Relaxed surfaces of Ta3TiHg (P4/nmm)

Miller indices refer to the conventional cell with roughly a = 3.3 Å, c = 17.0 Å. A slab's termination, or an adsorbate's site, needn't be the most stable one. Unless it was free, the lattice is the bulk crystal's, which may come from another functional.

A (001) slab (2 Hg, 6 Ta and 2 Ti atoms), relaxed in r2SCAN:
10
Lattice="3.3054 0 0 0 3.3054 0 0 0 29.7101" pbc="T T F"
Hg 0.826 0.826 7.421
Ti 2.479 2.479 9.163
Ta 0.826 0.826 10.748
Ta 2.479 2.479 12.356
Ta 0.826 0.826 14.023
Ta 2.479 2.479 15.687
Ta 0.826 0.826 17.355
Ta 2.479 2.479 18.962
Ti 0.826 0.826 20.547
Hg 2.479 2.479 22.289
